Relaxed structures: Pm-3m ScRh3(100) on Pnma Nd2S3(100)

4 cells of ScRh3(100) on 1 of Nd2S3(100), with [010] along [010]; the film is strained by +3.9% and +0.4% in the plane and −2.3% along its normal. The learned potential PET-MAD placed the film on the substrate, for up to three pairs of terminations. DFT then relaxed up to 6 Å on each side of the interface, with the rest of the substrate held and the rest of the film rigid, and the same atoms of each slab alone.

The interface (24 Nd, 36 Rh, 36 S and 12 Sc atoms), relaxed in r2SCAN+rVV10:
108
Lattice="4.0437 0 0 0 15.6202 0 0 0 46.08" pbc="T T F"
S 1.01 9.931 6.599
S 3.029 14.542 7.111
S 1.015 3.227 7.461
Nd 1.007 12.523 7.613
Nd 3.033 8.676 8.115
Nd 1.01 0.671 8.421
S 1.01 6.68 8.747
Nd 3.034 4.405 8.988
S 3.034 11.309 9.234
S 3.031 1.632 10.18
S 1.013 13.93 10.315
S 3.032 8.778 11.126
S 1.012 4.423 11.321
Nd 1.011 10.986 11.369
Nd 3.033 14.932 12.034
Nd 1.011 7.121 12.309
Nd 3.033 3.189 12.989
S 3.033 12.198 12.978
S 1.011 1.05 13.123
S 3.033 6.103 14
S 1.011 9.517 14.137
S 3.033 14.57 15.015
Nd 1.011 12.431 15.149
S 1.011 3.422 15.16
Nd 3.033 8.499 15.829
Nd 1.011 0.689 16.048
Nd 3.033 4.621 16.728
S 3.033 11.232 16.717
S 1.011 6.76 16.862
S 3.033 1.707 17.739
S 1.011 13.913 17.876
S 3.033 8.86 18.754
S 1.011 4.388 18.899
Nd 1.011 10.999 18.888
Nd 3.033 14.931 19.568
Nd 1.011 7.121 19.787
Nd 3.033 3.189 20.467
S 3.033 12.198 20.456
S 1.011 1.05 20.601
S 3.033 6.103 21.478
S 1.011 9.517 21.615
S 3.033 14.57 22.493
S 1.011 3.422 22.637
Nd 1.011 12.431 22.627
Nd 3.033 8.499 23.307
Nd 0.981 0.662 23.511
Nd 2.979 4.757 24.123
S 3.163 11.084 24.417
S 1.045 7.16 24.671
S 2.977 1.523 25.235
S 0.914 13.886 25.411
S 0.905 4.391 26.048
Nd 1.319 11.219 26.634
Nd 2.819 14.911 27.177
Nd 2.686 3.048 27.617
Nd 1.795 7.122 27.61
S 3.531 9.371 27.692
S 0.614 1.106 28.438
S 0.261 12.806 28.633
S 0.2 5.123 28.909
Rh 0.281 10.806 29.715
Rh 2.304 12.81 29.707
Rh 2.264 8.99 29.828
Rh 0.365 14.797 29.8
Rh 2.452 1.095 29.895
Rh 0.395 3.046 29.941
Rh 2.266 5.089 29.956
Rh 0.232 7.114 29.955
Sc 2.332 10.917 31.725
Rh 0.318 12.815 31.737
Rh 0.354 1.069 31.807
Sc 2.364 3.034 31.841
Sc 2.3 7.06 31.839
Rh 0.326 9.005 31.792
Sc 2.368 14.734 31.757
Rh 0.292 5.025 31.87
Rh 2.357 1.091 33.698
Rh 0.324 3.068 33.702
Rh 2.323 5.048 33.686
Rh 0.298 7.01 33.703
Rh 2.334 8.986 33.677
Rh 0.309 10.915 33.693
Rh 2.338 12.823 33.667
Rh 0.328 14.759 33.683
Rh 0.314 1.132 35.58
Sc 2.335 3.085 35.559
Rh 0.314 5.037 35.58
Sc 2.335 6.99 35.559
Rh 0.314 8.942 35.58
Sc 2.335 10.895 35.559
Rh 0.314 12.847 35.58
Sc 2.335 14.8 35.559
Rh 2.338 1.131 37.468
Rh 0.315 3.082 37.465
Rh 2.338 5.036 37.468
Rh 0.315 6.987 37.465
Rh 2.338 8.941 37.468
Rh 0.315 10.892 37.465
Rh 2.338 12.846 37.468
Rh 0.315 14.797 37.465
Rh 0.316 1.129 39.28
Sc 2.339 3.083 39.32
Rh 0.316 5.034 39.28
Sc 2.339 6.988 39.32
Rh 0.316 8.939 39.28
Sc 2.339 10.893 39.32
Rh 0.316 12.844 39.28
Sc 2.339 14.798 39.32

The strained slab of Pm-3m ScRh3(100) alone (36 Rh and 12 Sc atoms), relaxed in r2SCAN+rVV10:
48
Lattice="4.0437 0 0 0 15.6202 0 0 0 22.4" pbc="T T F"
Rh 0.311 3.108 6.543
Rh 0.311 7.013 6.543
Rh 0.311 10.918 6.543
Rh 0.311 14.824 6.543
Rh 2.334 1.156 6.55
Rh 2.334 5.062 6.55
Rh 2.333 8.966 6.55
Rh 2.334 12.871 6.55
Sc 2.333 3.109 8.331
Sc 2.333 7.014 8.332
Sc 2.333 10.919 8.332
Sc 2.333 14.824 8.332
Rh 0.311 1.156 8.353
Rh 0.311 5.061 8.352
Rh 0.311 8.966 8.353
Rh 0.312 12.871 8.353
Rh 2.333 1.157 10.244
Rh 0.311 3.109 10.235
Rh 2.333 5.061 10.244
Rh 0.311 7.014 10.235
Rh 2.333 8.967 10.244
Rh 0.311 10.919 10.235
Rh 2.333 12.872 10.244
Rh 0.311 14.824 10.235
Rh 0.311 1.157 12.127
Sc 2.332 3.11 12.106
Rh 0.311 5.062 12.127
Sc 2.332 7.015 12.106
Rh 0.311 8.967 12.127
Sc 2.332 10.92 12.106
Rh 0.311 12.872 12.127
Sc 2.332 14.825 12.106
Rh 2.335 1.156 14.015
Rh 0.312 3.107 14.012
Rh 2.335 5.061 14.015
Rh 0.312 7.012 14.012
Rh 2.335 8.966 14.015
Rh 0.312 10.917 14.012
Rh 2.335 12.871 14.015
Rh 0.312 14.822 14.012
Rh 0.314 1.155 15.828
Rh 0.314 5.059 15.828
Rh 0.314 8.965 15.828
Rh 0.314 12.87 15.828
Sc 2.337 3.108 15.867
Sc 2.337 7.013 15.867
Sc 2.337 10.918 15.867
Sc 2.337 14.823 15.867

The interface (24 Nd, 36 Rh, 36 S and 12 Sc atoms), relaxed in r2SCAN+rVV10:
108
Lattice="4.0437 0 0 0 15.6202 0 0 0 48" pbc="T T F"
S 1.01 9.931 7.419
S 3.029 14.542 7.931
S 1.015 3.227 8.281
Nd 1.007 12.523 8.433
Nd 3.033 8.676 8.935
Nd 1.01 0.671 9.241
S 1.01 6.68 9.567
Nd 3.034 4.405 9.808
S 3.034 11.309 10.055
S 3.031 1.632 11
S 1.013 13.93 11.136
S 3.032 8.778 11.946
S 1.012 4.423 12.141
Nd 1.011 10.986 12.189
Nd 3.033 14.932 12.855
Nd 1.011 7.121 13.129
Nd 3.033 3.189 13.809
S 3.033 12.198 13.798
S 1.011 1.05 13.943
S 3.033 6.103 14.82
S 1.011 9.517 14.958
S 3.033 14.57 15.835
S 1.011 3.422 15.98
Nd 1.011 12.431 15.969
Nd 3.033 8.499 16.649
Nd 1.011 0.689 16.868
Nd 3.033 4.621 17.548
S 3.033 11.232 17.537
S 1.011 6.76 17.682
S 3.033 1.707 18.559
S 1.011 13.913 18.697
S 3.033 8.86 19.574
S 1.011 4.388 19.719
Nd 1.011 10.999 19.708
Nd 3.033 14.931 20.388
Nd 1.011 7.121 20.607
Nd 3.033 3.189 21.287
S 3.033 12.198 21.276
S 1.011 1.05 21.421
S 3.033 6.103 22.298
S 1.011 9.517 22.436
S 3.033 14.57 23.313
Nd 1.011 12.431 23.447
S 1.011 3.422 23.458
Nd 3.033 8.499 24.127
Nd 1.012 0.695 24.234
Nd 3.034 4.647 25.028
S 1.011 6.969 25.349
S 3.033 11.037 25.33
S 3.034 1.685 25.965
S 1.014 13.872 26.064
S 1.016 4.347 27.149
Nd 1.011 11.331 27.546
Nd 3.036 14.987 27.614
Nd 1.017 7.094 28.206
Nd 3.039 2.993 28.58
S 3.038 9.169 28.688
S 3.033 12.7 29.034
S 1.016 0.611 29.274
S 3.04 5.751 29.644
Rh 3.042 0.22 30.826
Rh 3.043 7.84 30.874
Sc 1.021 13.707 30.875
Sc 1.022 9.732 31.007
Rh 3.046 11.706 31.039
Rh 3.042 3.941 31.223
Sc 1.02 5.831 31.328
Sc 1.02 2.109 31.35
Rh 3.044 9.797 32.834
Rh 1.023 11.772 32.831
Rh 3.043 13.726 32.788
Rh 1.021 15.595 32.806
Rh 1.022 7.93 32.918
Rh 3.043 1.996 33.024
Rh 3.043 6.011 33.044
Rh 1.021 3.983 33.117
Rh 3.043 7.925 34.849
Sc 1.022 9.874 34.796
Rh 3.043 11.79 34.794
Sc 1.021 13.697 34.779
Rh 3.043 15.588 34.779
Sc 1.021 1.93 34.854
Rh 3.043 3.987 34.887
Sc 1.021 5.98 34.884
Rh 1.022 0.069 36.716
Rh 3.042 2.018 36.722
Rh 1.022 3.974 36.716
Rh 3.042 5.923 36.722
Rh 1.022 7.879 36.716
Rh 3.042 9.828 36.722
Rh 1.022 11.784 36.716
Rh 3.042 13.733 36.722
Rh 3.043 0.068 38.633
Sc 1.023 2.024 38.607
Rh 3.043 3.973 38.633
Sc 1.023 5.929 38.607
Rh 3.043 7.878 38.633
Sc 1.023 9.834 38.607
Rh 3.043 11.783 38.633
Sc 1.023 13.739 38.607
Rh 1.022 0.07 40.392
Rh 3.044 2.015 40.405
Rh 1.022 3.975 40.392
Rh 3.044 5.92 40.405
Rh 1.022 7.88 40.392
Rh 3.044 9.825 40.405
Rh 1.022 11.785 40.392
Rh 3.044 13.73 40.405

The strained slab of Pm-3m ScRh3(100) alone (36 Rh and 12 Sc atoms), relaxed in r2SCAN+rVV10:
48
Lattice="4.0437 0 0 0 15.6202 0 0 0 22.4" pbc="T T F"
Sc 1.028 1.998 6.496
Sc 1.028 5.901 6.496
Sc 1.028 9.807 6.497
Sc 1.028 13.712 6.497
Rh 3.05 0.044 6.645
Rh 3.05 3.949 6.645
Rh 3.05 7.854 6.645
Rh 3.05 11.759 6.645
Rh 1.028 0.044 8.387
Rh 3.05 1.996 8.39
Rh 1.028 3.949 8.387
Rh 3.05 5.901 8.39
Rh 1.028 7.854 8.387
Rh 3.05 9.806 8.389
Rh 1.028 11.759 8.387
Rh 3.05 13.712 8.389
Rh 3.05 0.044 10.341
Sc 1.028 1.997 10.29
Rh 3.05 3.949 10.341
Sc 1.028 5.902 10.29
Rh 3.05 7.854 10.341
Sc 1.028 9.807 10.29
Rh 3.05 11.759 10.341
Sc 1.028 13.713 10.29
Rh 1.029 0.046 12.18
Rh 3.049 1.995 12.186
Rh 1.029 3.951 12.18
Rh 3.049 5.9 12.186
Rh 1.029 7.856 12.18
Rh 3.049 9.805 12.186
Rh 1.029 11.761 12.18
Rh 3.049 13.71 12.186
Rh 3.05 0.045 14.097
Sc 1.029 2.001 14.07
Rh 3.05 3.95 14.097
Sc 1.029 5.906 14.07
Rh 3.05 7.855 14.097
Sc 1.029 9.811 14.07
Rh 3.05 11.76 14.097
Sc 1.029 13.716 14.07
Rh 1.028 0.047 15.855
Rh 3.051 1.992 15.868
Rh 1.028 3.952 15.855
Rh 3.051 5.897 15.868
Rh 1.028 7.857 15.855
Rh 3.051 9.802 15.868
Rh 1.028 11.762 15.855
Rh 3.051 13.707 15.868
